Relaxed surfaces of B14As3P11 (P3m1)

Miller indices refer to the conventional cell with roughly a = 3.2 Å, c = 37.5 Å. A slab's termination, or an adsorbate's site, needn't be the most stable one. Unless it was free, the lattice is the bulk crystal's, which may come from another functional.

A (10-10) slab (12 As, 56 B and 44 P atoms), relaxed in r2SCAN+rVV10 with the first 56 atoms held:
112
Lattice="3.2245 0 0 0 37.4586 0 0 0 23.1885" pbc="T T F"
B 0 0.004 9.733
As 0 2.091 9.733
B 0 5.621 9.733
As 0 7.685 9.733
B 0 11.051 9.733
P 0 13.032 9.733
B 0 16.335 9.733
P 0 18.317 9.733
B 0 21.62 9.733
P 0 23.602 9.733
B 0 26.905 9.733
P 0 28.887 9.733
B 0 32.19 9.733
P 0 34.172 9.733
B 1.612 2.822 10.663
As 1.612 4.89 10.663
B 1.612 8.429 10.663
P 1.612 10.391 10.663
B 1.612 13.693 10.663
P 1.612 15.675 10.663
B 1.612 18.978 10.663
P 1.612 20.96 10.663
B 1.612 24.263 10.663
P 1.612 26.244 10.663
B 1.612 29.547 10.663
P 1.612 31.529 10.663
B 1.612 34.832 10.663
P 1.612 36.817 10.663
B 1.612 0.004 12.525
As 1.612 2.091 12.525
B 1.612 5.621 12.525
As 1.612 7.685 12.525
B 1.612 11.051 12.525
P 1.612 13.032 12.525
B 1.612 16.335 12.525
P 1.612 18.317 12.525
B 1.612 21.62 12.525
P 1.612 23.602 12.525
B 1.612 26.905 12.525
P 1.612 28.887 12.525
B 1.612 32.19 12.525
P 1.612 34.172 12.525
B 0 2.822 13.456
As 0 4.89 13.456
B 0 8.429 13.456
P 0 10.391 13.456
B 0 13.693 13.456
P 0 15.675 13.456
B 0 18.978 13.456
P 0 20.96 13.456
B 0 24.263 13.456
P 0 26.244 13.456
B 0 29.547 13.456
P 0 31.529 13.456
B 0 34.832 13.456
P 0 36.817 13.456
As 1.612 7.709 6.733
As 1.612 2.059 6.755
P 1.612 13.003 6.977
P 1.612 18.29 6.976
P 1.612 23.575 6.976
P 1.612 28.861 6.976
P 1.612 34.151 6.978
B 1.612 5.815 7.162
B 1.612 0.188 7.286
B 1.612 11.208 7.307
B 1.612 16.496 7.311
B 1.612 21.781 7.31
B 1.612 27.067 7.31
B 1.612 32.356 7.311
As 0 4.847 7.73
B 0 2.768 7.769
B 0 8.382 7.782
P 0 10.336 7.834
P 0 15.635 7.848
P 0 20.92 7.848
P 0 26.206 7.848
P 0 31.493 7.847
P 0 36.79 7.839
B 0 13.677 7.863
B 0 18.963 7.863
B 0 24.249 7.864
B 0 29.535 7.863
B 0 34.825 7.865
B 0 11.04 15.334
P 0 12.997 15.338
B 0 16.322 15.325
P 0 18.278 15.34
B 0 21.606 15.325
P 0 23.563 15.34
B 0 26.89 15.325
P 0 28.847 15.34
B 0 32.173 15.324
P 0 34.129 15.339
B 0 37.447 15.34
As 0 2.062 15.44
B 0 5.562 15.43
As 0 7.631 15.443
B 1.612 13.857 15.876
B 1.612 19.139 15.878
B 1.612 24.423 15.878
B 1.612 29.707 15.878
B 1.612 34.986 15.88
B 1.612 3.011 16.027
B 1.612 8.597 16.001
P 1.612 10.401 16.247
P 1.612 15.65 16.214
P 1.612 20.933 16.213
P 1.612 26.217 16.213
P 1.612 31.501 16.213
P 1.612 36.778 16.222
As 1.612 4.898 16.476

A (11-20) slab (21 As, 98 B and 77 P atoms), relaxed in r2SCAN+rVV10:
196
Lattice="5.5851 0 0 0 37.4586 0 0 0 23.5536" pbc="T T F"
As 1.777 1.997 6.612
As 3.797 4.829 6.555
As 1.782 7.674 6.579
P 3.736 10.385 6.884
P 1.838 13.006 6.946
P 3.738 36.745 6.926
B 2.103 5.762 7.028
P 3.743 15.624 6.962
P 1.846 18.259 6.963
P 3.739 20.903 6.962
P 1.848 23.549 6.962
P 3.74 26.195 6.962
P 1.85 28.841 6.963
P 3.741 31.485 6.963
P 1.845 34.119 6.952
B 3.48 2.925 7.052
B 3.484 8.559 7.101
B 2.072 0.135 7.246
B 2.072 11.199 7.286
B 3.512 13.816 7.321
B 2.075 16.451 7.329
B 3.51 19.094 7.329
B 2.077 21.739 7.327
B 3.511 24.386 7.327
B 2.078 27.032 7.328
B 3.513 29.676 7.328
B 2.075 32.313 7.326
B 3.509 34.945 7.32
As 4.663 2.087 8.427
B 0.966 2.814 8.379
As 0.932 4.872 8.383
B 4.621 5.587 8.36
As 4.661 7.641 8.409
B 0.959 8.39 8.401
B 4.655 0.02 8.531
P 0.911 10.338 8.526
B 4.655 11.024 8.543
P 0.911 36.809 8.548
P 4.678 12.985 8.575
B 0.923 13.677 8.578
P 0.905 15.634 8.588
B 4.66 16.321 8.583
P 4.68 18.278 8.587
B 0.926 18.964 8.581
P 0.906 20.923 8.585
B 4.66 21.61 8.579
P 4.681 23.569 8.584
B 0.927 24.256 8.579
P 0.907 26.215 8.584
B 4.661 26.902 8.58
P 4.683 28.861 8.586
B 0.929 29.547 8.581
P 0.907 31.504 8.587
B 4.663 32.193 8.58
P 4.685 34.151 8.582
B 0.931 34.844 8.566
As 1.859 2.11 10.094
B 3.742 2.825 10.111
As 3.734 4.883 10.078
B 1.845 5.591 10.098
As 1.856 7.649 10.089
B 3.739 8.379 10.116
B 1.869 0.028 10.163
P 3.73 10.342 10.152
B 1.867 11.007 10.168
P 1.857 12.991 10.173
B 3.714 13.663 10.186
P 3.725 15.644 10.181
B 1.871 16.317 10.191
P 1.86 18.295 10.182
B 3.715 18.966 10.19
P 3.726 20.943 10.181
B 1.871 21.613 10.189
P 1.861 23.59 10.18
B 3.716 24.26 10.189
P 3.728 26.236 10.181
B 1.872 26.906 10.189
P 1.862 28.883 10.182
B 3.717 29.554 10.19
P 3.728 31.533 10.182
B 1.873 32.205 10.188
P 1.863 34.185 10.176
B 3.72 34.855 10.182
P 3.73 36.839 10.161
B 4.65 0.022 11.777
As 4.659 2.105 11.777
B 0.955 2.82 11.777
As 0.934 4.88 11.777
B 4.634 5.588 11.777
As 4.656 7.646 11.777
B 0.952 8.375 11.777
P 0.931 10.34 11.777
B 4.649 10.995 11.777
P 4.658 12.984 11.777
B 0.933 13.649 11.777
P 0.925 15.638 11.777
B 4.652 16.306 11.777
P 4.661 18.29 11.777
B 0.933 18.958 11.777
P 0.925 20.94 11.777
B 4.653 21.606 11.777
P 4.662 23.587 11.777
B 0.934 24.252 11.777
P 0.927 26.234 11.777
B 4.654 26.899 11.777
P 4.663 28.882 11.777
B 0.935 29.549 11.777
P 0.928 31.533 11.777
B 4.655 32.2 11.777
P 4.664 34.186 11.777
B 0.939 34.851 11.777
P 0.93 36.84 11.777
B 1.869 0.028 13.391
B 3.742 2.825 13.442
B 3.739 8.379 13.438
P 3.73 10.342 13.402
B 1.867 11.007 13.386
P 1.857 12.991 13.38
B 3.714 13.663 13.367
P 3.725 15.644 13.373
B 1.871 16.317 13.362
P 1.86 18.295 13.372
B 3.715 18.966 13.363
P 3.726 20.943 13.373
B 1.871 21.613 13.365
P 1.861 23.59 13.373
B 3.716 24.26 13.365
P 3.728 26.236 13.373
B 1.872 26.906 13.364
P 1.862 28.883 13.372
B 3.717 29.554 13.364
P 3.728 31.533 13.372
B 1.873 32.205 13.365
P 1.863 34.185 13.378
B 3.72 34.855 13.372
P 3.73 36.839 13.393
As 1.859 2.11 13.46
As 3.734 4.883 13.476
B 1.845 5.591 13.456
As 1.856 7.649 13.465
B 4.655 0.02 15.023
P 0.911 10.338 15.027
B 4.655 11.024 15.011
P 4.678 12.985 14.979
B 0.923 13.677 14.976
P 0.905 15.634 14.966
B 4.66 16.321 14.971
P 4.68 18.278 14.967
B 0.926 18.964 14.972
P 0.906 20.923 14.969
B 4.66 21.61 14.974
P 4.681 23.569 14.97
B 0.927 24.256 14.975
P 0.907 26.215 14.969
B 4.661 26.902 14.974
P 4.683 28.861 14.968
B 0.929 29.547 14.972
P 0.907 31.504 14.967
B 4.663 32.193 14.973
P 4.685 34.151 14.971
B 0.931 34.844 14.988
P 0.911 36.809 15.005
As 4.663 2.087 15.127
As 4.661 7.641 15.144
B 0.966 2.814 15.174
As 0.932 4.872 15.171
B 4.621 5.587 15.194
B 0.959 8.39 15.153
B 3.512 13.816 16.232
B 2.075 16.451 16.224
B 3.51 19.094 16.225
B 2.077 21.739 16.226
B 3.511 24.386 16.227
B 2.078 27.032 16.226
B 3.513 29.676 16.226
B 2.075 32.313 16.227
B 3.509 34.945 16.234
B 2.072 0.135 16.308
B 2.072 11.199 16.268
B 3.48 2.925 16.501
B 2.103 5.762 16.526
B 3.484 8.559 16.452
P 1.838 13.006 16.607
P 3.743 15.624 16.592
P 1.846 18.259 16.59
P 3.739 20.903 16.592
P 1.848 23.549 16.592
P 3.74 26.195 16.592
P 1.85 28.841 16.591
P 3.741 31.485 16.591
P 1.845 34.119 16.602
P 3.738 36.745 16.627
P 3.736 10.385 16.67
As 1.777 1.997 16.942
As 3.797 4.829 16.998
As 1.782 7.674 16.974

A (10-11) slab (12 As, 56 B and 44 P atoms), relaxed in r2SCAN+rVV10 with the first 44 atoms held:
112
Lattice="3.2245 0 0 1.6123 37.5626 0 0 0 25.7444" pbc="T T F"
B 1.612 2.468 10.707
B 3.225 16.013 10.784
As 1.612 4.53 10.861
P 3.225 17.99 10.931
B 1.612 8.06 11.124
B 3.225 21.283 11.177
P 1.612 10.016 11.27
P 3.225 23.26 11.324
B 1.612 13.309 11.516
B 3.225 26.554 11.57
P 1.612 15.285 11.663
P 3.225 28.53 11.717
B 1.612 18.579 11.908
B 3.225 31.824 11.962
P 1.612 20.556 12.056
P 3.225 33.801 12.11
B 1.612 23.849 12.301
P 1.612 25.826 12.449
B 3.225 37.082 12.354
As 1.612 1.601 12.51
B 1.612 29.12 12.694
B 1.612 5.121 12.772
P 1.612 31.096 12.842
As 1.612 7.179 12.926
B 1.612 34.39 13.087
B 1.612 10.536 13.176
P 1.612 36.369 13.235
P 1.612 12.512 13.323
B 3.225 2.26 13.492
As 3.225 4.323 13.646
B 1.612 15.806 13.569
P 1.612 17.782 13.716
B 3.225 7.852 13.909
B 1.612 21.076 13.961
P 3.225 9.809 14.055
P 1.612 23.052 14.109
B 3.225 13.101 14.3
P 3.225 15.078 14.448
B 1.612 26.346 14.354
P 1.612 28.323 14.502
B 3.225 18.371 14.693
B 1.612 31.616 14.747
P 3.225 20.348 14.841
P 1.612 33.593 14.895
As 1.612 7.652 7.096
As 1.612 1.593 7.154
B 1.612 5.729 7.408
B 3.225 2.649 7.716
P 1.612 12.907 7.792
As 3.225 4.705 7.886
B 1.612 11.094 7.982
B 3.225 8.247 8.2
P 1.612 18.167 8.18
P 3.225 10.186 8.44
B 1.612 16.354 8.381
P 1.612 23.437 8.573
B 3.225 13.505 8.73
B 1.612 21.624 8.771
P 3.225 15.457 8.856
P 1.612 28.709 8.968
B 3.225 18.773 9.115
P 3.225 20.726 9.245
B 1.612 26.896 9.165
P 1.612 33.984 9.368
B 3.225 24.044 9.508
P 3.225 25.998 9.638
B 1.612 32.17 9.56
As 3.225 1.813 9.667
B 1.612 37.373 9.833
B 3.225 5.329 9.929
B 3.225 29.317 9.901
P 3.225 31.272 10.029
As 3.225 7.393 10.067
B 3.225 34.591 10.298
B 3.225 10.747 10.406
P 3.225 36.554 10.394
P 3.225 12.716 10.547
B 3.225 23.662 15.057
B 1.612 36.874 15.131
P 3.225 25.625 15.22
As 3.225 1.363 15.407
B 3.225 28.935 15.451
P 3.225 30.9 15.616
B 3.225 4.838 15.668
As 3.225 6.902 15.833
B 3.225 34.191 15.836
B 3.225 10.316 15.976
P 3.225 36.167 15.981
B 1.612 2.219 16.116
P 3.225 12.268 16.126
B 3.225 15.587 16.36
B 1.612 7.826 16.462
P 3.225 17.539 16.522
As 1.612 4.091 16.66
B 1.612 13.086 16.728
B 3.225 20.866 16.748
P 1.612 9.608 16.839
P 3.225 22.821 16.898
B 1.612 18.361 17.121
B 3.225 26.142 17.132
P 1.612 14.85 17.196
P 3.225 28.099 17.292
B 1.612 23.639 17.5
B 3.225 31.423 17.529
P 1.612 20.127 17.584
P 3.225 33.387 17.691
B 1.612 28.918 17.895
B 3.225 36.381 17.872
P 1.612 25.404 17.968
B 1.612 34.229 18.318
P 1.612 30.685 18.37
P 1.612 36.042 18.838

A (01-11) slab (12 As, 56 B and 44 P atoms), relaxed in r2SCAN+rVV10 with the first 45 atoms held:
112
Lattice="3.2245 0 0 -1.6123 37.5626 0 0 0 25.738" pbc="T T F"
P 0 37.269 10.701
P 1.612 24.021 10.755
B 0 35.289 10.849
B 1.612 22.045 10.903
P 1.612 18.751 11.148
P 0 31.996 11.094
B 0 30.019 11.242
B 1.612 16.774 11.295
P 1.612 13.481 11.541
P 0 26.725 11.487
B 0 24.749 11.634
B 1.612 11.505 11.688
As 1.612 8.148 11.939
P 0 21.455 11.88
B 0 19.479 12.027
B 1.612 6.089 12.092
P 0 16.185 12.273
As 1.612 2.57 12.354
B 0 14.209 12.42
B 1.612 0.488 12.51
P 0 10.916 12.666
B 0 8.959 12.812
P 0 34.769 12.754
B 0 32.793 12.902
As 0 5.43 13.075
P 0 29.499 13.147
B 0 3.368 13.228
B 0 27.523 13.294
P 0 24.229 13.54
P 1.612 37.476 13.486
B 1.612 35.497 13.633
B 0 22.252 13.687
P 0 18.958 13.933
P 1.612 32.203 13.879
B 1.612 30.227 14.026
B 0 16.982 14.08
P 0 13.688 14.326
P 1.612 26.933 14.272
B 1.612 24.957 14.419
B 0 11.713 14.473
As 0 8.356 14.723
P 1.612 21.663 14.665
B 1.612 19.686 14.812
B 0 6.297 14.877
P 1.612 16.392 15.058
P 0 34.353 7.206
P 0 29.076 7.629
B 0 32.591 7.695
B 1.612 0.519 7.759
P 1.612 37.089 7.941
P 0 23.799 8.014
B 1.612 35.103 8.031
B 0 27.311 8.095
P 1.612 31.773 8.303
P 0 18.52 8.402
B 0 22.033 8.474
B 1.612 29.816 8.463
P 1.612 26.494 8.698
P 0 13.247 8.794
B 1.612 24.539 8.848
As 0 7.953 8.933
B 0 16.755 8.867
P 1.612 21.212 9.074
B 1.612 19.26 9.235
As 0 2.321 9.321
B 0 11.483 9.257
B 0 6.1 9.519
P 1.612 15.937 9.468
B 1.612 13.986 9.629
B 0 0.318 9.807
B 1.612 8.703 9.949
P 1.612 10.653 9.851
P 1.612 34.584 9.97
B 1.612 32.613 10.14
As 1.612 5.166 10.159
B 1.612 3.104 10.329
P 1.612 29.299 10.375
B 1.612 27.335 10.538
As 0 2.797 15.208
B 1.612 14.431 15.174
B 0 0.717 15.307
P 1.612 11.123 15.46
B 1.612 9.174 15.645
P 1.612 34.952 15.564
B 1.612 32.994 15.695
As 1.612 5.657 15.973
P 1.612 29.673 15.957
B 0 35.838 16.047
B 1.612 27.719 16.088
P 1.612 0.087 16.201
B 1.612 3.589 16.165
P 1.612 24.401 16.35
B 0 30.57 16.432
B 1.612 22.448 16.48
P 0 32.383 16.624
P 1.612 19.132 16.741
B 0 25.298 16.825
B 1.612 17.181 16.872
P 0 27.111 17.02
P 1.612 13.881 17.114
B 0 20.029 17.216
B 1.612 11.935 17.269
P 0 21.842 17.414
B 0 14.772 17.596
As 1.612 8.548 17.67
B 1.612 6.502 17.845
P 0 16.582 17.811
B 0 9.568 18.144
As 1.612 2.869 18.155
P 0 11.383 18.242
B 0 4.012 18.532
As 0 5.918 19.013
